Relaxed structures: HfTl on amorphous ZrO2

The learned potential PET-MAD made the oxide and the electrode by melting and quenching. DFT then relaxed the atoms toward forces of 0.1 eV/Å.

A periodic stack of oxide and electrode (Hf24O84Tl23Zr42), relaxed in r2SCAN:
173
Lattice="10.5 0 0 0 10.5 0 0 0 25.1535" pbc="T T T"
Zr 3.345 2.546 0.133
O 6.582 5.307 0.069
Zr 1.006 6.001 0.298
O 7.944 7.663 0.822
Zr 9.27 9.377 0.754
Zr 9.91 2.406 0.914
Zr 6.658 1.078 1.093
O 0.393 4.26 1.137
O 3.455 0.486 1.218
O 0.127 7.755 1.19
O 0.147 0.441 1.297
O 5.142 2.741 1.302
O 4.933 8.121 1.26
O 7.873 2.832 1.481
Zr 6.609 4.457 1.927
O 4.726 5.615 1.892
O 7.568 9.895 1.875
O 2.46 2.638 2.076
O 2.458 8.801 2.148
O 1.973 6.066 2.213
Zr 1.828 0.213 2.462
Zr 6.95 7.969 2.5
Zr 3.714 7.245 2.778
O 7.474 5.972 2.913
O 10.242 2.601 3.021
O 5.823 0.986 3.11
Zr 1.183 4.141 3.155
Zr 0.64 7.626 3.19
Zr 4.224 2.447 3.322
O 8.767 8.085 3.567
O 5.802 3.814 3.749
O 10.387 5.742 3.657
O 0.45 9.662 3.683
O 5.354 7.784 3.87
O 2.845 0.896 4.1
O 8.507 0.754 4.18
O 3.016 3.991 4.158
O 2.349 7.469 4.382
Zr 8.739 6.233 4.771
O 8.397 4.261 4.888
Zr 6.545 0.704 5
Zr 9.407 2.465 4.983
Zr 9.454 9.683 5.127
O 0.689 3.55 5.179
O 4.762 2.075 5.385
O 10.33 7.704 5.487
O 6.789 6.208 5.636
O 7.459 9.322 5.594
O 5.006 9.908 5.648
Zr 6.288 4.093 5.688
O 7.38 2.299 5.933
Zr 3.386 0.499 6.028
Zr 5.784 7.997 5.975
O 10.159 0.838 6.202
Zr 2.508 3.825 6.151
Zr 1.789 7.64 6.341
O 4.463 4.706 6.39
O 3.872 7.516 6.541
O 1.861 9.723 6.631
O 1.987 5.634 6.775
O 2.211 1.908 6.958
Hf 0.858 0.637 7.994
Hf 3.867 5.993 7.97
Tl 8.794 5.819 8.195
Tl 5.685 1.267 8.598
Tl 5.934 8.123 8.873
Tl 8.539 0.691 9.049
Tl 3.018 3.314 9.335
Tl 10.201 3.273 9.318
Tl 5.871 4.495 9.372
Tl 1.279 7.187 9.394
Hf 8.845 8.365 9.843
Tl 3.301 10.076 9.751
Hf 0.69 9.516 11.098
Hf 7.75 3.232 11.155
Hf 6.805 6.63 11.214
Hf 3.76 7.327 11.166
Hf 1.513 1.714 11.331
Tl 9.723 5.95 11.512
Hf 6.166 9.52 11.512
Tl 4.756 1.711 11.626
Tl 1.969 4.871 11.812
Tl 8.753 0.587 12.082
Hf 4.891 4.574 12.394
Hf 8.533 8.246 13.132
Hf 3.368 9.911 13.086
Hf 10.15 3.398 13.195
Hf 7.743 5.075 13.617
Hf 5.389 7.366 13.593
Tl 1.165 8.019 13.601
Hf 0.663 0.393 13.85
Hf 6.697 2.265 13.85
Hf 2.661 2.726 13.946
Hf 2.812 5.821 14.584
Tl 6.47 9.829 14.786
Hf 10.248 5.938 15.037
Tl 9.119 1.706 15.323
Tl 5.261 4.517 15.374
Tl 4.55 1.42 15.732
Tl 7.42 6.989 15.992
Tl 2.059 0.194 16.439
Tl 1.11 3.619 16.361
Tl 4.317 7.739 16.523
Hf 8.139 4.121 16.648
Hf 1.302 7.818 16.714
Tl 9.206 9.376 16.77
Hf 7.01 1.195 17.263
Hf 10.15 1.617 18.058
O 6.623 3.062 18.111
O 8.374 5.082 18.564
O 4.619 5.273 18.568
O 5.77 0.259 18.697
O 1.122 7.265 18.73
Zr 0.004 5.428 18.928
Zr 6.53 6.362 18.897
O 3.502 2.05 19.014
O 8.282 1.242 19.163
O 1.895 4.792 19.245
Zr 4.949 3.436 19.338
O 7.202 8.129 19.286
Zr 3.225 6.548 19.425
O 1.016 0.849 19.545
O 10.305 3.21 19.508
Zr 0.812 9.302 19.529
Zr 3.934 0.109 19.716
Zr 8.165 3.283 19.688
O 2.878 8.945 19.842
Zr 7.275 10.011 19.918
Zr 1.855 2.845 20.1
O 9.328 9.374 20.099
O 5.058 7.046 20.289
O 6.537 4.637 20.356
O 3.619 3.964 20.828
O 9.984 5.617 20.877
O 5.798 2.307 21.011
O 5.433 9.92 21.157
O 3.092 1.018 21.444
O 2.793 6.54 21.463
O 0.738 8.675 21.633
O 8.64 3.126 21.695
O 7.777 0.177 21.922
Zr 5.5 7.899 22.044
O 1.317 3.35 22.058
Zr 9.286 9.232 22.131
O 7.571 7.952 22.177
Zr 6.192 4.06 22.366
Zr 2.934 4.653 22.613
O 10.233 0.521 22.706
Zr 5.165 1.107 22.692
Zr 9.864 4.708 22.675
O 7.776 5.236 22.829
O 4.881 5.61 22.858
Zr 2.093 7.839 22.874
O 3.903 8.808 22.923
Zr 1.7 0.874 23.099
Zr 8.572 1.692 23.141
O 4.307 3.074 23.244
O 1.284 5.842 23.327
O 6.655 2.324 23.527
O 3.6 0.864 23.97
O 9.593 3.142 24.131
Zr 7.848 6.889 24.11
O 5.851 7.573 24.065
O 9.258 8.626 24.066
O 1.794 9.607 24.084
O 9.654 5.92 24.402
O 5.725 0.058 24.732
O 1.459 2.089 24.669
O 3.084 4.645 24.847
O 2.871 7.314 24.837
O 8.527 0.822 25.098
Zr 4.7 6.162 25.06
Zr 3.826 9.441 25.09

A periodic stack of oxide and electrode (Hf24O84Tl23Zr42), relaxed in r2SCAN:
173
Lattice="10.5 0 0 0 10.5 0 0 0 25.8541" pbc="T T T"
Zr 7.232 0.681 0.019
Zr 2.256 3.137 0.046
O 8.361 9.384 0.117
O 5.927 9.544 0.099
O 3.243 1.231 0.283
Zr 6.927 5.271 0.431
Zr 9.52 2.852 0.672
O 0.636 4.359 0.995
O 2.944 6.154 1.162
O 0.566 1.855 1.373
O 0.189 6.854 1.433
Zr 2.071 8.187 1.442
O 8.367 1.394 1.62
Zr 9.129 8.259 1.576
O 5.891 1.235 1.737
O 8.517 4.427 1.741
O 0.474 9.412 1.67
O 3.357 3.256 1.992
O 3.593 9.662 1.987
O 5.85 4.843 2.13
Zr 3.917 1.302 2.258
Zr 3.804 5.14 2.746
O 7.936 7.04 2.728
Zr 0.064 0.541 2.889
Zr 0.137 5.395 2.916
O 8.754 9.665 2.993
O 2.062 1.009 3.337
O 6.107 9.525 3.281
Zr 7.291 0.811 3.377
O 2.355 7.827 3.381
Zr 7.373 4.683 3.513
O 1.894 4.988 3.72
O 4.718 6.791 3.681
O 9.185 1.744 3.911
Zr 4.256 8.801 3.876
O 6.789 2.844 4.191
O 10.382 6.989 4.231
O 4.481 1.095 4.342
O 9.331 4.568 4.279
Zr 7.348 8.285 4.375
O 4.285 4.383 4.688
O 0.398 10.481 4.947
O 7.126 6.013 5.016
O 7.764 10.278 5.198
Zr 2.333 0.856 5.29
O 0.998 2.777 5.353
Zr 1.534 7.594 5.379
O 2.944 9.39 5.352
O 5.585 8.227 5.514
Zr 5.216 2.658 5.636
Zr 9.552 2.64 5.669
Zr 2.295 4.316 5.791
Zr 5.103 6.252 5.822
Zr 9.246 6.065 6.042
O 3.097 6.369 6.017
O 8.518 7.983 6.008
O 3.297 2.48 6.248
O 0.671 5.604 6.231
Zr 9.458 9.839 6.395
O 8.528 4.141 6.704
O 0.478 8.499 6.723
O 5.578 4.483 6.834
O 9.507 1.251 7.002
O 6.467 2.096 7.073
Hf 7.02 3.727 7.985
Tl 5.479 9.815 7.983
Tl 1.736 3.998 8.77
Tl 2.67 0.844 8.93
Tl 8.58 6.699 9.105
Tl 5.278 6.758 9.152
Tl 8.164 9.749 9.655
Tl 9.438 3.778 9.965
Tl 1.623 6.65 10.139
Tl 4.186 3.279 10.496
Tl 7.074 1.939 10.571
Tl 3.503 8.921 10.811
Hf 6.704 4.912 11.223
Tl 0.063 1.341 11.358
Hf 0.029 8.765 11.362
Hf 1.408 3.97 11.955
Hf 9.44 5.899 11.975
Hf 6.964 7.932 11.954
Hf 2.829 1.071 12.164
Hf 4.229 6.114 12.191
Hf 5.524 0.156 12.427
Hf 8.538 10.406 12.904
Hf 8.574 3.268 13.021
Tl 1.446 6.814 13.25
Hf 4.976 3.366 13.375
Hf 3.693 8.615 13.866
Hf 6.645 5.82 14.119
Tl 1.01 10.004 14.086
Hf 9.144 7.714 14.182
Tl 2.17 2.944 14.515
Tl 6.909 1.581 14.753
Hf 10.315 4.879 14.774
Hf 6.481 8.89 14.888
Hf 4.085 0.705 15.078
Hf 10.002 1.938 15.32
Hf 3.35 5.738 15.257
Tl 9.249 9.764 16.29
Tl 0.91 7.069 16.573
Tl 8.19 3.87 16.673
Tl 4.26 3.269 16.901
Hf 3.832 8.737 16.881
Tl 5.563 6.329 17.119
Hf 8.377 6.95 17.068
Tl 1.931 0.553 17.301
Hf 1.229 3.576 17.302
Tl 6.656 0.682 17.543
Hf 9.759 1.324 18.543
O 4.426 9.188 18.738
O 1.22 4.923 18.843
O 8.167 8.148 18.774
Zr 2.846 6.108 19.108
O 1.636 7.884 19.43
Zr 10.058 8.049 19.527
O 5.865 3.06 19.588
Zr 6.294 8.634 19.555
O 8.989 2.704 19.773
O 9.838 10.205 19.851
O 9.319 6.013 20.084
Zr 10.439 4.196 20.284
Zr 2.988 9.264 20.32
Zr 4.134 2.667 20.388
O 3.352 4.52 20.464
O 3.821 7.157 20.538
O 3.01 0.898 20.664
O 6.591 7.094 20.818
O 7.152 10.121 20.831
Zr 7.301 2.909 20.988
O 4.858 9.222 21.285
O 1.148 5.907 21.499
O 9.586 8.197 21.628
O 5.599 1.899 21.837
O 0.969 3.2 21.834
Zr 8.988 10.197 21.797
O 9.012 4.091 21.935
O 1.74 9.312 21.935
Zr 8.291 6.056 21.964
O 6.583 4.326 22.215
Zr 5.048 7.196 22.236
O 8.193 1.609 22.313
Zr 2.498 4.767 22.438
O 3.465 2.896 22.523
O 0.046 0.726 22.633
Zr 2.068 1.154 22.561
Zr 5.886 10.489 22.57
Zr 0.932 7.589 22.796
O 2.912 7.016 23.14
O 4.486 5.314 23.21
Zr 9.788 2.613 23.304
O 6.945 6.835 23.267
O 3.586 0.234 23.442
O 9.746 6.324 23.362
O 7.622 9.688 23.427
Zr 5.367 3.355 23.66
O 5.216 8.691 23.703
O 1.31 2.25 24.319
O 5.803 1.218 24.418
O 1.8 5.037 24.493
O 9.61 4.049 24.786
O 0.833 7.646 24.821
Zr 7.013 8.175 24.797
O 8.839 1.66 24.964
Zr 3.592 6.26 25.012
O 6.763 3.782 25.087
O 3.991 3.93 25.217
Zr 10.443 5.881 25.298
Zr 4.118 10.076 25.272
O 5.584 6.61 25.604
O 3.228 8.31 25.586
O 8.371 6.735 25.826

A periodic stack of oxide and electrode (Hf24O84Tl23Zr42), relaxed in r2SCAN:
173
Lattice="10.5 0 0 0 10.5 0 0 0 26.771" pbc="T T T"
O 2.789 1.959 0.081
Zr 7.441 9.179 0.128
Zr 7.374 1.8 0.191
Zr 3.962 3.797 0.301
O 5.692 5.014 0.329
O 1.648 8.012 0.407
O 9.16 3.095 0.471
O 0.762 0.491 0.78
O 9.578 8.65 0.913
O 8.532 0.34 0.951
O 2.691 5.214 0.963
O 5.991 10.49 1.099
O 3.391 10.162 1.45
Zr 5.945 6.581 1.616
O 1.113 3.066 1.738
O 8.063 5.422 1.674
O 0.222 5.831 1.689
O 6.94 2.821 1.844
O 4.508 7.926 1.793
O 7.198 8.193 2.057
Zr 2.478 1.485 2.207
Zr 2.328 8.478 2.236
O 4.006 3.084 2.262
Zr 9.214 7.116 2.328
Zr 9.943 10.354 2.415
Zr 8.821 3.518 2.6
Zr 1.704 4.747 2.886
Zr 5.247 9.616 2.977
O 1.512 10.356 3.092
O 9.665 1.748 3.212
O 2.377 6.686 3.194
O 0.267 8.295 3.167
Zr 5.656 2.382 3.436
O 5.792 5.843 3.421
O 4.106 0.833 3.549
O 6.573 0.576 3.742
O 10.306 4.301 3.974
O 3.546 8.847 4.045
O 8.923 9.735 4.047
O 1.975 2.2 4.207
O 7.478 3.344 4.165
O 8.65 6.782 4.295
O 6.165 8.699 4.74
O 2.612 4.812 4.789
Zr 2.532 10.492 5.042
Zr 6.295 6.672 5.104
Zr 0.131 2.257 5.231
O 5.191 3.16 5.234
Zr 2.713 6.934 5.176
Zr 10.317 8.655 5.32
Zr 7.491 10.098 5.407
O 0.433 0.267 5.52
O 0.542 6.657 5.616
Zr 9.473 5.381 5.682
O 4.52 6.655 5.939
O 1.866 8.72 5.913
Zr 3.162 3.14 6.086
O 9.103 3.373 6.146
Zr 7.057 3.222 6.21
O 7.397 5.375 6.214
O 3.349 1.133 6.357
O 7.253 1.277 6.448
O 8.703 8.842 6.446
O 1.228 3.162 6.574
O 4.095 3.529 7.811
Tl 9.867 1.403 8.589
Tl 9.892 5.383 8.806
Tl 2.513 0.233 9.32
Tl 6.318 5.577 9.29
Hf 4.267 3.355 9.709
Tl 6.89 1.664 10.102
Tl 3.272 6.054 10.512
Tl 0.46 8.508 10.515
Tl 4.977 8.908 10.641
Tl 1.515 2.906 10.813
Hf 9.034 3.378 11.255
Tl 8.092 6.895 11.293
Hf 0.375 5.665 11.822
Hf 9.595 0.415 11.911
Tl 4.461 1.214 11.938
Tl 6.108 4.041 12.184
Hf 2.464 7.658 12.843
Hf 5.432 6.877 13.009
Tl 1.831 0.046 13.172
Hf 3.17 4.597 13.192
Tl 7.124 9.743 13.216
Hf 0.445 2.665 13.727
Tl 9.729 7.999 13.709
Hf 7.935 2.155 13.798
Hf 8.538 5.09 13.832
Hf 4.431 9.555 14.534
Hf 0.794 5.581 14.744
Hf 4.434 1.977 14.806
Hf 9.695 0.157 15.192
Hf 5.965 4.547 15.182
Hf 3.714 6.597 15.347
Hf 6.8 7.576 15.547
Hf 6.829 0.493 16.121
Hf 1.911 0.93 16.092
Hf 2.472 3.732 16.107
Tl 1.475 8.459 16.087
Hf 9.785 3.188 16.3
Tl 8.61 5.783 17.125
Tl 4.722 8.834 17.416
Tl 7.006 3.01 17.585
Hf 4.44 1.308 17.823
Tl 4.575 5.297 17.84
Hf 1.127 5.82 17.759
Tl 8.196 8.865 17.928
Tl 9.618 0.896 18.477
Tl 1.53 2.688 18.736
Hf 6.303 7.033 19.498
O 1.583 6.026 19.677
O 4.669 0.878 19.842
O 2.399 9.175 20.054
O 7.044 2.877 20.415
O 4.229 3.748 20.423
Zr 4.346 9.346 20.367
O 10.187 8.076 20.584
Zr 3.358 5.519 20.724
O 6.402 8.834 20.721
O 4.585 7.163 20.758
Zr 0.796 9.798 20.89
O 9.806 4.51 21.054
Zr 5.231 2.306 21.21
O 7.023 6.055 21.256
Zr 0.338 6.278 21.318
Zr 8.272 8.386 21.439
O 1.568 1.126 21.506
Zr 7.899 4.016 21.643
Zr 0.546 2.859 21.703
O 1.705 4.511 21.988
O 1.995 7.021 22.159
O 9.152 10.061 22.232
O 4.126 10.119 22.303
O 9.148 2.492 22.636
O 4.104 5.322 22.702
O 9.335 6.873 22.658
O 6.282 3.769 22.825
O 1.425 9.521 22.833
O 6.531 1.024 22.867
O 3.958 2.446 22.862
Zr 5.808 6.312 23
Zr 2.582 0.727 23.347
O 7.145 8.238 23.285
Zr 8.661 0.798 23.713
O 1.503 2.472 23.666
O 4.507 7.845 23.651
Zr 5.638 9.661 23.725
Zr 2.692 4.213 23.862
Zr 2.418 7.931 23.868
Zr 5.648 2.433 24.342
O 7.245 5.78 24.355
O 4.392 0.712 24.553
Zr 8.817 7.267 24.562
O 2.463 6.111 24.832
O 0.462 7.714 24.941
O 4.28 3.86 25.041
O 7.164 0.584 25.209
O 10.203 0.99 25.163
O 8.887 9.215 25.215
O 2.319 9.844 25.152
O 7.342 3.22 25.372
O 1.375 4.05 25.717
O 5.539 9.17 25.738
O 9.589 5.713 25.779
Zr 0.363 9.525 26.047
Zr 7.744 4.98 26.312
Zr 1.098 6.074 26.445
Zr 4.356 0.181 26.54
O 5.326 2.064 26.525
Zr 0.585 2.4 26.541
O 7.432 7.168 26.458

A periodic stack of oxide and electrode (Hf24O84Tl23Zr42), relaxed in r2SCAN:
173
Lattice="10.5 0 0 0 10.5 0 0 0 24.8438" pbc="T T T"
O 5.838 3.388 0.02
Zr 0.055 6.79 0.017
Zr 6.954 8.347 0.14
O 8.281 2.634 0.192
Zr 7.404 4.961 0.18
Zr 6.396 1.351 0.288
O 7.818 10.176 0.284
Zr 3.744 6.043 0.41
Zr 3.659 9.519 0.506
O 1.848 5.635 0.766
O 10.084 0.927 1.134
O 10.486 3.49 1.32
O 7.899 6.878 1.286
O 2.282 0.096 1.538
O 10.154 8.691 1.47
O 4.755 0.747 1.601
O 3.14 7.857 1.581
O 5.492 8.713 1.81
O 2.673 3.339 1.862
O 10.312 6.153 1.995
O 7.538 4.223 2.121
O 4.811 5.791 2.161
O 7.117 1.384 2.257
Zr 8.87 2.465 2.255
Zr 1.19 4.613 2.526
Zr 0.518 10.273 2.599
Zr 3.314 1.753 2.769
Zr 9.011 7.383 3.002
Zr 6.17 10.224 3.155
Zr 4.098 7.458 3.344
O 7.926 9.158 3.268
Zr 6.102 4.733 3.432
O 9.643 0.994 3.611
O 4.76 3.199 3.737
O 1.708 1.012 3.829
O 9.807 3.617 3.793
O 2.38 6.165 3.778
O 10.428 8.844 4.148
O 7.498 6.236 4.178
O 4.525 0.647 4.304
O 1.887 3.616 4.372
O 5.391 8.647 4.513
O 10.073 6.299 4.62
O 2.763 8.628 4.6
O 4.916 5.953 4.784
O 7.09 0.67 4.878
Zr 0.378 2.142 5.011
O 7.108 3.655 4.959
Zr 8.768 10.067 5.124
Zr 1.19 7.417 5.152
Zr 3.272 4.695 5.299
Zr 8.825 4.806 5.344
Zr 5.66 2.133 5.432
Zr 4.06 9.665 5.949
Zr 6.484 7.189 6.004
O 7.774 8.589 6.024
O 9.98 0.753 6.13
O 4.378 3.435 6.314
O 10.017 3.539 6.4
O 2.047 5.899 6.43
O 4.62 7.836 6.808
O 5.053 0.719 6.855
O 7.98 5.901 6.882
Tl 2.104 1.716 7.508
Tl 0.053 8.395 7.984
Hf 10.271 3.293 8.371
Hf 1.632 5.778 8.402
Tl 8.759 0.519 8.649
Tl 7.138 3.095 8.818
Tl 4.19 4.068 8.845
Hf 8.769 5.928 8.758
Hf 4.304 7.412 8.761
Hf 5.081 0.92 8.929
Tl 2.528 9.711 8.875
Tl 6.711 8.922 8.992
Hf 2.34 2.491 10.535
Tl 6.446 5.556 10.522
Tl 8.987 8.216 10.72
Hf 0.272 0.329 10.843
Tl 0.479 5.024 10.989
Hf 1.531 7.819 11.083
Hf 3.513 5.664 11.24
Tl 9.048 2.933 11.314
Hf 7.243 0.47 11.494
Hf 5.178 2.649 11.509
Hf 3.708 10.359 11.48
Hf 5.774 8.189 11.715
Hf 8.639 5.854 12.783
Hf 8.979 9.195 13.334
Tl 1.452 9.915 13.416
Tl 2.964 2.076 13.507
Hf 1.847 4.821 13.606
Tl 5.051 4.951 13.745
Hf 3.512 7.683 13.674
Hf 9.989 1.625 13.794
Hf 5.397 10.419 13.846
Tl 7.141 2.686 13.94
Tl 6.588 7.45 14.373
Tl 0.516 7.274 14.555
Tl 9.946 4.458 15.265
Tl 7.633 0.018 15.613
Tl 4.886 2.474 16.101
Hf 7.08 4.978 16.074
Tl 3.04 9.902 16.14
Hf 1.6 2.331 16.174
Hf 10.464 10.233 16.192
Tl 3.008 5.467 16.338
Tl 8.687 7.56 16.522
Hf 5.579 8.707 16.904
Hf 8.842 2.372 16.982
O 6.436 5.388 17.93
O 2.151 2.294 18.126
O 10.319 9.618 18.172
O 5.845 10.025 18.423
O 7.464 1.83 18.518
O 10.081 2.922 18.523
O 0.063 6.56 18.7
O 5.32 7.589 18.654
Zr 7.93 10.306 18.667
Zr 0.549 1.019 18.978
Zr 6.719 3.621 18.986
O 4.691 3.842 19.209
Zr 0.235 4.701 19.233
O 2.79 7.616 19.187
Zr 4.034 5.968 19.336
Zr 7.353 6.731 19.343
Zr 0.886 8.279 19.285
Zr 4.042 9.397 19.419
O 2.129 10.096 19.356
O 8.381 4.842 19.656
O 8.294 8.497 19.723
Zr 3.306 2.476 19.762
O 2.237 4.62 19.817
O 9.326 0.666 20.085
O 4.277 0.807 20.643
O 5.758 5.996 20.595
O 1.573 1.868 20.796
O 6.97 3.136 21.078
O 6.945 10.252 21.058
O 0.081 4.822 21.237
O 0.583 8.43 21.247
O 4.383 8.66 21.35
O 8.225 6.681 21.407
O 3.296 6.419 21.462
Zr 8.156 1.406 21.57
O 3.572 3.289 21.687
Zr 8.506 4.708 21.785
Zr 8.327 8.674 21.814
Zr 2.058 4.829 22.025
Zr 5.2 10.333 22.347
O 9.25 2.862 22.489
Zr 5.201 6.697 22.503
Zr 2.174 8.154 22.521
Zr 2.338 1.558 22.678
O 9.043 10.391 22.688
Zr 5.342 3.3 22.849
O 6.53 8.355 22.82
O 6.603 1.464 23.014
O 6.788 4.889 22.951
O 2.993 10.047 23.131
O 1.299 6.354 23.181
O 1.536 3.376 23.411
O 4.086 5.031 23.441
O 4.24 1.66 23.51
O 0.663 0.987 23.689
O 3.78 7.671 23.919
O 8.945 8.047 23.903
O 9.262 5.173 24.095
O 1.033 8.623 24.189
Zr 10.273 2.737 24.301
O 5.428 9.952 24.376
Zr 9.887 9.932 24.501
O 5.926 6.493 24.594

A periodic stack of oxide and electrode (Hf24O84Tl23Zr42), relaxed in r2SCAN:
173
Lattice="10.5 0 0 0 10.5 0 0 0 25.9761" pbc="T T T"
Zr 1.822 2.58 0.132
Zr 1.9 8.08 0.198
Zr 9.632 0.231 0.399
O 0.264 9.179 0.371
Zr 9.603 5.626 0.52
Zr 7.339 3.259 0.709
O 3.121 4.147 0.705
O 5.881 10.045 0.842
O 3.258 1.305 0.997
O 0.849 6.534 1.107
O 3.482 6.672 1.155
O 0.603 3.944 1.299
O 6.057 7.33 1.31
O 2.942 9.243 1.48
O 0.657 1.357 1.551
O 8.555 1.71 1.702
O 5.934 2.022 1.683
O 5.744 4.6 1.675
O 8.485 9.625 1.829
O 8.448 4.48 1.977
O 8.879 6.936 1.974
Zr 2.103 5.245 2.158
Zr 6.921 0.268 2.454
Zr 4.333 8.074 2.491
Zr 2.242 0.428 2.619
Zr 7.106 6.035 2.677
Zr 10.174 2.713 2.946
Zr 5.227 3.226 3.201
Zr 9.365 8.418 3.317
O 0.686 9.385 3.313
O 3.538 4.445 3.518
O 5.665 9.432 3.524
O 3.673 1.807 3.647
O 2.801 7.029 3.608
O 0.715 4.387 3.748
O 5.386 6.858 3.777
O 1.185 1.723 4.053
O 6.641 4.4 4.091
O 3.195 9.669 4.054
O 6.21 1.482 4.159
O 7.914 7.154 4.229
O 8.099 9.752 4.447
O 9.138 1.915 4.608
O 0.083 7.178 4.706
Zr 4.543 0.382 4.949
Zr 1.684 8.431 4.972
Zr 2.552 3.232 5.121
Zr 4.031 5.992 5.163
Zr 6.569 8.218 5.242
O 2.255 5.227 5.729
Zr 0.154 5.315 5.678
Zr 7.625 0.946 5.756
O 4.567 3.94 5.765
O 8.798 4.78 6.048
O 1.16 10.015 6.015
Zr 0.194 1.236 6.079
O 5.92 6.409 6.14
O 6.002 10.093 6.135
O 0.768 3.209 6.17
Zr 6.869 4.557 6.168
O 3.399 7.74 6.193
O 3.589 1.602 6.306
O 6.566 2.499 6.735
O 9.066 0.71 7.041
Hf 4.663 2.807 7.556
Tl 8.465 8.191 7.85
Hf 3.417 7.592 8.225
Tl 0.592 6.434 8.488
Tl 1.63 2.641 8.686
Tl 5.745 5.29 8.917
Tl 8.59 3.707 9.101
Tl 1.741 9.804 9.258
Tl 5.666 8.333 9.804
Hf 3.05 4.752 10
Hf 10.134 1.166 10.284
Tl 7.375 0.256 10.565
Hf 9.662 8.617 10.649
Tl 5.105 2.797 10.863
Hf 2.063 7.298 10.968
Hf 0.132 4.934 11.124
Tl 7.882 6.316 11.07
Hf 4.29 10.442 11.434
Hf 5.058 6.086 11.98
Tl 1.95 2.45 12.071
Tl 8.784 2.79 12.306
Hf 1.265 10.097 12.421
Hf 6.591 8.674 12.848
Hf 10.448 7.203 13.048
Hf 2.429 5.188 13.07
Hf 6.283 1.409 13.276
Hf 9.052 10.208 13.298
Tl 3.468 8.233 13.437
Hf 7.492 5.048 13.706
Hf 3.482 0.684 14.339
Tl 4.797 3.777 14.363
Tl 10.409 4.486 14.642
Hf 0.532 1.44 14.821
Hf 5.515 6.888 15.128
Tl 8.464 7.566 15.228
Hf 1.098 9.018 15.162
Tl 8.144 2.333 15.512
Hf 6.642 9.972 15.586
Tl 2.549 6.177 15.987
Tl 2.416 3.157 16.431
Tl 6.935 4.826 16.738
Tl 4.058 9.039 16.726
Tl 5.162 1.749 17.012
Tl 9.399 10.016 17.11
Hf 1.819 0.213 17.433
Hf 1.318 7.748 18.129
Hf 6.743 9.909 18.71
O 2.478 0.904 19.267
O 6.748 7.909 19.303
O 2.83 7.521 19.418
O 10.464 6.986 19.473
Zr 6.789 5.889 19.638
O 7.184 1.15 19.768
O 1.819 4.671 19.928
O 4.991 5.289 19.949
O 10.275 2.88 20.042
O 8.349 4.548 20.027
O 5.075 9.992 20.098
Zr 1.799 2.537 20.223
Zr 2.962 9.503 20.186
Zr 10.32 5.087 20.374
Zr 8.29 2.527 20.651
Zr 3.358 6.048 20.708
Zr 10.427 8.515 21.042
O 3.677 2.595 21.132
O 8.568 9.243 21.124
O 1.191 10.086 21.152
Zr 5.304 1.23 21.322
Zr 6.51 8.531 21.354
O 6.508 2.927 21.601
O 7.186 6.518 21.566
O 4.586 7.641 21.688
O 1.975 7.498 22.012
O 9.955 6.719 22.061
O 0.198 4.377 22.206
O 1.433 2.044 22.253
O 3.435 10.144 22.26
O 6.553 10.465 22.283
O 2.878 5.003 22.378
O 8.914 1.738 22.509
Zr 3.134 3.048 23.106
O 10.31 9.456 23.114
Zr 8.452 10.235 23.1
Zr 1.53 0.139 23.168
O 8.169 4.338 23.16
Zr 1.265 5.967 23.231
O 4.912 1.857 23.299
Zr 8.372 6.389 23.383
O 7.404 8.306 23.378
Zr 3.791 8.252 23.497
Zr 6.335 3.418 23.673
Zr 9.981 3.182 23.754
O 4.49 4.214 24.216
O 1.458 3.767 24.39
O 2.845 1.516 24.547
O 10.175 5.844 24.507
O 2.304 9.292 24.522
O 5.045 9.638 24.51
O 2.576 6.785 24.609
O 5.194 7.127 24.706
O 0.118 1.347 24.782
O 6.599 2.001 25.118
O 8.145 10.098 25.106
O 6.63 4.678 25.332
Zr 4.795 0.869 25.438
O 8.119 6.906 25.411
Zr 6.669 8.432 25.514
O 9.101 3.598 25.553
Zr 4.729 5.456 25.87
